Relaxed structures: amorphous Ge33Se56.3S10.7

A learned potential made each cell by melting and quenching, and set its density. DFT then relaxed only the atoms.

A cell of the glass (Ge27S9Se46), relaxed in r2SCAN-D3:
82
Lattice="13.7788 0 0 0 13.7788 0 0 0 13.7788" pbc="T T T"
Se 1.436 13.353 0.246
Se 0.696 9.074 0.322
Se 8.839 9.799 0.296
Se 0.246 3.2 0.486
Ge 5.229 6.954 0.464
Ge 2.157 1.79 0.631
Se 6.623 2.921 1.286
Ge 7.485 5.136 1.378
Se 9.787 5.297 1.963
Se 10.249 8.977 2.048
Se 12.434 11.346 2.028
Ge 0.435 12.86 2.311
Se 0.86 8.124 2.467
Se 6.058 6.544 2.648
Ge 0.387 2.968 2.849
Se 2.654 2.237 2.941
Se 7.017 10.782 3.093
Se 12.81 0.967 3.354
Ge 7.289 2.256 3.422
S 9.457 1.797 3.55
Se 13.087 5.016 3.54
Ge 0.057 10.098 3.511
Se 1.888 11.642 3.698
Se 5.784 0.556 3.949
Ge 9.713 4 3.921
Ge 9.172 10.111 3.85
Se 7.421 4.304 4.821
Se 10.057 12.187 4.773
Se 4.665 8.559 5.237
Se 11.568 4.625 5.294
Ge 6.53 9.992 5.269
Se 12.651 9.295 5.42
S 4.162 3.688 5.716
Se 8.526 8.743 5.682
Ge 13.108 0.831 5.859
Se 0.794 2.611 6.232
Ge 11.734 11.359 6.212
Ge 5.799 0.043 6.282
S 13.659 12.566 6.391
S 11.07 1.237 6.594
S 3.575 0.017 6.719
Ge 3.052 2.146 6.912
Se 6.444 11.648 6.988
Ge 7.461 3.567 7.248
Ge 4.18 4.881 7.65
S 2.83 6.62 7.636
Ge 4.106 8.516 7.566
Se 2.434 10.151 7.642
Se 7.01 1.299 7.909
Se 9.578 4.326 7.973
Se 6.38 5.495 8.17
Se 10.666 11.159 8.31
Ge 11.09 2.555 8.458
Se 12.827 7.939 8.777
Se 3.314 3.144 9.035
Se 12.776 4.053 8.971
Se 5.775 8.71 9.214
Ge 12.435 10.146 9.521
S 10.502 0.993 9.913
S 0.28 11.595 9.899
Ge 2.158 10.338 9.981
Se 6.94 12.656 9.985
Se 9.505 7.097 10.823
Se 1.96 8.138 10.832
Ge 11.819 7.349 10.896
Ge 5.765 10.588 10.953
S 7.249 2.428 11.104
Se 3.551 11.725 11.182
Ge 12.724 3.625 11.477
Ge 9.407 1.99 11.615
Ge 9.214 9.431 11.651
Ge 6.944 0.332 11.824
Se 11.774 9.658 11.803
Se 13.163 5.976 12.216
Se 10.395 3.929 12.323
Se 3.852 2.14 12.789
Se 9.001 0.101 13.02
Se 7.001 5.954 13.007
Ge 2.656 8.236 13.084
Se 5.097 0.186 13.388
Se 3.116 5.997 13.733
Se 4.72 9.217 13.768

A cell of the glass (Ge26S8Se44), relaxed in r2SCAN-D3:
78
Lattice="13.5516 0 0 0 13.5516 0 0 0 13.5516" pbc="T T T"
Se 13.312 3.01 0.245
Ge 6.936 3.154 0.415
Ge 1.67 13.222 0.498
S 6.864 5.371 0.626
Ge 8.104 9.554 0.709
Se 9.169 2.519 0.77
Ge 2.024 2.29 0.951
Ge 13.081 11.952 0.969
Se 3.265 11.536 1.294
Se 10.406 6.372 1.457
Se 11.424 13.382 1.9
Se 6.739 8.322 2.134
Se 9.911 10 2.098
Ge 12.643 1.883 2.183
Se 5.577 2.553 2.297
Ge 9.749 4.306 2.3
Se 13.319 10.067 2.44
Ge 6.245 4.8 2.697
Ge 1.929 10.635 3.031
Se 1.201 1.635 3.206
Ge 9.095 7.782 3.16
Se 4.554 6.191 3.568
Se 11.317 3.149 3.685
Se 5.665 11.679 3.89
S 2.963 8.892 3.976
Se 8.171 4.834 4.059
Se 3.147 4.423 4.352
S 1.751 12.154 4.648
Se 13.542 6.109 5.258
Se 9.362 12.081 5.347
Ge 3.843 12.231 5.33
S 4.001 0.918 5.545
Ge 7.179 11.225 5.641
S 10.798 8.409 5.813
Se 7.846 2.063 6.012
Se 7.107 8.927 6.09
Ge 2.485 9.133 6.143
Ge 2.092 5.505 6.206
S 0.344 9.587 6.608
Ge 5.772 1.243 6.806
Ge 12.699 7.703 6.79
Ge 8.724 0.11 7.012
Se 11.265 3.589 7.163
Se 3.361 7.231 7.225
Ge 9.12 8.46 7.298
Se 3.79 10.839 7.252
Se 6.597 12.614 7.73
S 1.403 4.176 7.864
Se 2.026 0.592 8.068
Se 8.454 6.349 8.089
Se 5.193 3.001 8.259
Ge 10.557 5.379 8.595
Ge 2.86 2.715 8.712
Se 10.073 0.209 8.926
Se 9.548 10.139 8.902
Se 12.281 6.967 9.023
Se 13.043 11.792 9.051
Ge 11.005 2.391 9.173
Ge 0.551 0.173 9.846
Se 1.302 8.925 10.107
Se 5.722 9.306 10.069
Se 4.957 5.68 10.284
Se 10.003 4.089 10.508
Se 12.749 1.911 10.719
Ge 8.006 9.782 10.716
S 2.548 2.777 10.922
Ge 0.278 10.833 11.085
Se 8.166 11.999 11.589
Se 1.923 12.577 11.565
Ge 4.321 3.898 11.712
Se 1.395 7.208 11.694
Ge 3.736 6.908 11.934
Se 6.037 2.277 11.969
Se 4.837 9.018 12.221
Se 8.786 8.276 12.321
Se 12.106 10.764 12.653
Se 3.425 5.116 13.528
Se 6.915 11.517 13.507

A cell of the glass (Ge26S9Se45), relaxed in r2SCAN-D3:
80
Lattice="13.6681 0 0 0 13.6681 0 0 0 13.6681" pbc="T T T"
Se 7.389 10.845 0.168
Se 8.195 3.872 0.516
Se 12.557 2.741 0.551
Se 9.808 7.884 0.852
Ge 0.261 8.567 0.998
Ge 2.842 3.905 1.294
Se 4.569 5.545 1.439
Ge 13.043 4.867 1.525
Se 7.616 7.591 1.629
Se 2.466 8.903 1.663
Se 10.57 11.889 1.725
S 3.88 1.979 1.916
Se 0.791 13.539 1.855
Se 7.086 0.271 2.014
Ge 8.221 11.856 2.151
Se 1.304 4.653 2.902
Ge 10.934 7.283 2.855
S 0.253 11.738 2.987
Se 12.828 8.662 3.116
Ge 2.583 0.691 3.177
Se 11.369 4.984 3.172
Ge 11.832 12.258 3.681
Ge 7.753 8.552 3.781
Se 3.743 12.361 3.772
Se 7.56 10.859 4.194
Se 4.227 9 4.603
Se 11.849 0.758 4.664
Se 9.663 7.637 4.819
Se 5.981 7.433 4.873
Se 1.842 1.73 5.216
S 6.888 0.069 5.38
Se 11.344 10.976 5.621
Ge 4.855 12.995 5.713
Se 3.403 5.614 6.044
Se 5.349 3.108 6.128
Ge 2.967 7.942 6.331
Se 0.777 8.762 6.33
Ge 11.667 13.08 6.626
Se 3.652 1.459 6.667
Ge 6.902 1.545 7.045
S 9.021 2.089 7.129
S 4.858 11.458 7.282
Se 13.052 2.753 7.673
Se 11.662 6.34 7.736
Ge 4.657 6.094 8.015
Se 7.042 6.292 8.043
S 13.441 12.953 7.989
Ge 9.803 0.17 8.057
S 8.511 12.014 8.144
Ge 13.615 7.633 8.278
S 3.833 8.148 8.368
Ge 6.357 12.25 8.817
Ge 12.874 4.727 8.961
Se 5.849 0.895 9.078
Se 1.268 5.861 9.134
Ge 12.835 1.015 9.271
Se 4.456 4.449 9.699
Se 12.82 9.07 9.945
S 10.744 0.708 10.015
Ge 6.698 5.162 10.099
Se 8.419 3.574 10.253
Se 6.157 10.689 10.533
Se 2.239 11.441 10.451
Se 0.656 1.048 11.107
Se 12.015 4.273 11.116
Ge 1.019 9.613 11.336
Se 2.47 7.82 11.739
Ge 4.106 10.992 11.916
Se 6.53 6.615 11.978
Se 8.311 0.307 12.08
Ge 0.073 3.073 12.212
Ge 7.68 2.55 12.268
Se 5.318 2.818 12.378
Se 2.167 4.142 12.678
Se 4.396 13.249 12.782
Se 13.298 10.304 13.172
Ge 4.029 8.723 13.381
Ge 6.107 4.792 13.476
Ge 6.625 13.066 13.515
Se 13.029 6.607 13.586

A cell of the glass (Ge26S8Se44), relaxed in r2SCAN-D3:
78
Lattice="13.5516 0 0 0 13.5516 0 0 0 13.5516" pbc="T T T"
Se 10.628 8.389 0.05
Se 8.996 5.185 0.129
Se 3.073 7.505 0.09
Ge 2.218 10.961 0.128
S 4.416 1.322 0.219
Se 8.402 1.274 0.605
Se 4.513 11.019 0.649
Se 11.791 1.303 0.809
Ge 8.662 7.384 0.941
Se 1.345 8.87 0.893
Se 5.948 4.279 1.079
Ge 4.851 8.703 1.092
Se 1.276 12.719 1.404
Ge 4.267 2.832 1.88
Se 7.771 11.217 2.252
Se 2.315 4 2.574
Se 8.697 7.503 3.285
Se 4.94 8.433 3.422
S 9.612 11.488 3.438
Ge 7.144 9.269 3.518
Se 12.118 4.366 3.586
S 4.567 1.669 3.804
Se 0.667 1.159 4.087
Ge 2.678 2.583 4.457
Se 10.821 0.794 4.637
Se 8.332 3.756 4.628
Ge 12.368 2.551 4.962
Ge 10.31 5.304 5.029
Se 12.87 11.211 4.996
Ge 8.529 11.747 5.393
Se 7.204 0.138 5.496
S 7.325 9.893 5.634
Ge 8.956 1.809 5.7
Ge 0.855 12.906 5.746
Se 3.138 12.671 5.83
Se 2.379 3.269 6.676
S 2.11 9.717 6.837
Se 12.754 3.304 7.169
S 10.91 4.512 7.197
Se 4.415 6.893 7.161
Ge 12.185 11.387 7.25
Se 8.222 6.819 7.415
Se 6.299 3.51 7.486
Se 0.643 6.384 7.49
Se 9.691 11.476 7.522
Se 13.422 13.295 7.888
Se 9.525 1.948 8.038
Se 5.458 11.084 8.061
Ge 2.876 11.546 8.094
Ge 4.193 2.895 8.231
Ge 6.238 5.796 8.167
Ge 0.909 8.602 8.282
Ge 2.701 6.282 8.691
Se 12.254 9.501 8.668
Ge 8.547 13.49 8.756
S 4.132 0.892 9.184
Ge 6.002 13.076 9.28
Ge 8.386 7.408 9.751
Se 3.194 4.293 9.912
Se 10.549 6.454 10.176
Se 2.219 8.067 10.216
Se 8.279 9.663 10.303
Ge 5.759 9.928 10.412
Se 6.445 6.196 10.492
Se 9.591 12.98 10.874
Se 7 2.472 11.074
S 10.514 3.053 11.295
Se 1.766 11.543 11.401
Se 5.828 12.247 11.442
Se 13.01 11.822 11.765
Ge 9.021 1.486 11.88
Se 0.762 1.908 11.89
Ge 10.75 6.277 12.516
Ge 12.285 2.904 12.641
Se 12.839 5.186 12.984
Ge 13.497 0.109 13.221
Ge 6.397 2.3 13.36
Se 6.836 8.448 13.37

A cell of the glass (Ge27S9Se46), relaxed in r2SCAN-D3:
82
Lattice="13.7788 0 0 0 13.7788 0 0 0 13.7788" pbc="T T T"
S 4.337 0.902 0.141
Ge 4.189 9.466 0.13
Se 11.076 3.896 0.231
S 5.737 7.799 0.338
Se 12.015 0.123 0.376
Se 9.897 7.709 0.468
Ge 11.384 11.657 0.501
Se 13.079 10.048 1.053
Ge 2.359 0.57 1.159
Se 0.999 2.525 1.174
Ge 4.528 6.296 1.431
S 7.422 2.045 1.815
Ge 11.088 9.156 1.923
Ge 7.517 4.246 2.048
S 9.866 11.025 2.019
S 2.608 6.932 2.382
Se 4.061 10.355 2.411
Ge 11.252 4.139 2.569
Se 6.835 12.771 2.839
Se 13.211 5.475 3.019
Se 5.669 5.175 3.186
S 11.668 2.102 3.336
Se 7.134 9.135 3.265
Se 2.969 0.195 3.428
Ge 0.129 2.242 3.362
Se 9.233 5.048 3.468
Ge 3.135 8.641 3.723
Ge 7.173 1.123 3.846
Se 11.216 8.286 4.126
Se 0.788 0.161 4.279
Se 1.045 9.594 4.379
Ge 6.743 11.124 4.504
Se 0.458 4.196 4.683
Ge 9.013 8.79 4.677
Se 9.079 1.316 5.207
Se 5.544 1.805 5.432
Se 4.377 7.641 5.5
Se 4.808 11.528 5.783
Se 8.775 10.935 5.965
Se 8.502 7.24 6.386
Ge 0.653 9.39 6.69
Ge 7.441 1.602 6.895
Ge 4.482 9.494 6.949
S 13.028 7.684 7.252
Se 12.878 11.115 7.254
Se 11.126 0.931 7.524
Ge 8.222 9.189 7.669
Se 7.978 3.671 8.031
Se 0.932 2.205 8.071
Se 2.501 9.722 8.223
Se 4.14 2.832 8.418
Se 7.343 13.621 8.386
Ge 12.142 9.277 8.57
Se 6.109 9.319 8.729
Ge 12.742 1.327 9.138
Ge 9.744 13.287 9.122
Ge 6.117 3.717 9.408
Se 9.863 9.316 9.371
Se 1.285 5.857 9.775
Ge 0.765 3.565 10.022
Se 3.852 13.195 10.414
Ge 3.75 1.751 10.5
Se 5.902 5.824 10.464
Se 13.234 13.205 10.464
S 12.457 3.064 10.557
Se 13.387 9.277 10.604
Se 9.738 1.166 11.049
Se 11.129 6.163 11.007
Ge 13.38 6.944 11.087
Se 5.971 2.35 11.471
S 2.082 2.615 11.644
Ge 11.346 13.505 11.888
Se 10.43 11.332 12.161
Ge 5.689 4.596 12.493
Se 2.435 9.155 12.563
Ge 3.873 12.781 12.79
Se 5.622 11.241 13.124
Ge 11.479 6.149 13.348
Se 0.011 6.685 13.415
Se 7.774 4.91 13.54
Se 3.677 4.702 13.664
Se 1.73 12.393 13.715

A cell of the glass (Ge27S9Se46), relaxed in r2SCAN-D3:
82
Lattice="13.7788 0 0 0 13.7788 0 0 0 13.7788" pbc="T T T"
Ge 2.802 3.471 0.526
Se 9.261 12.746 0.591
Se 11.994 1.883 0.917
S 4.15 7.529 0.945
Ge 6.091 2.133 0.982
Se 0.666 4.559 1.018
Ge 5.896 6.156 0.951
Ge 6.976 12.566 1.144
Se 12.973 10.38 1.169
Ge 8.084 9.155 1.679
Se 1.455 13.284 1.73
S 6.321 10.556 1.876
Se 5.128 4.114 2.084
Ge 10.131 0.978 2.327
Ge 13.32 0.775 2.506
Se 7.425 7.036 2.544
Se 6.254 0.44 2.684
Ge 0.777 11.251 2.691
Se 9.857 9.933 3.055
Ge 0.411 4.179 3.315
Se 2.635 9.897 3.344
S 11.696 13.507 3.569
Se 1.077 2.022 3.911
Se 11.885 4.443 3.891
Se 1.889 5.825 4.206
S 13.741 11.571 4.752
Ge 9.056 10.176 5.289
Se 12.664 7.772 5.353
Ge 1.889 10.724 5.426
Se 7.359 11.789 5.455
Se 7.528 2.137 6.021
Ge 12.323 5.506 5.955
Se 3.355 2.736 6.305
Ge 2.225 4.832 6.307
S 3.26 12.285 6.298
Se 8.793 8.065 6.365
S 10.919 10.786 6.381
Se 6.998 4.35 6.562
Ge 11.069 8.621 6.863
Se 10.361 5.004 7.225
Se 0.162 4.602 7.439
Se 1.703 9.343 7.376
Ge 4.892 4.016 7.576
Se 3.75 6.103 7.615
Ge 6.871 11.61 7.79
Ge 3.407 10.863 7.991
Se 5.471 9.726 8.121
Ge 7.629 1.069 8.167
Se 13.777 1.335 8.191
Se 9.607 13.519 8.226
S 5.818 13.52 8.277
Se 13.397 12.806 8.443
Se 11.946 8.126 9.018
Ge 10.679 6.15 9.293
Se 8.71 11.624 9.291
Se 5.124 2.98 9.719
Se 7.439 2.704 9.888
Se 8.534 6.865 10.035
Se 3.214 11.989 10.133
Ge 13.136 1.978 10.408
Ge 0.774 12.368 10.456
Se 10.769 2.348 10.667
Se 3.403 7.995 10.848
Se 0.028 4.16 11.088
Ge 11.473 4.597 11.058
Se 13.547 10.363 11.142
Ge 4.158 10.04 11.743
Se 0.431 0.438 11.906
Se 6.385 10.209 11.886
Ge 8.829 6.786 12.401
Ge 8.387 0.535 12.453
S 3.314 4.792 12.472
Se 6.688 5.774 12.558
Se 5.968 13.166 12.724
Ge 2.931 6.916 12.932
Se 10.743 5.546 13.109
Ge 0.787 9.864 13.243
Se 4.463 1.238 13.296
Se 9.193 8.983 13.335
Se 0.732 7.52 13.58
Se 2.904 10.893 13.589
S 7.997 2.466 13.735
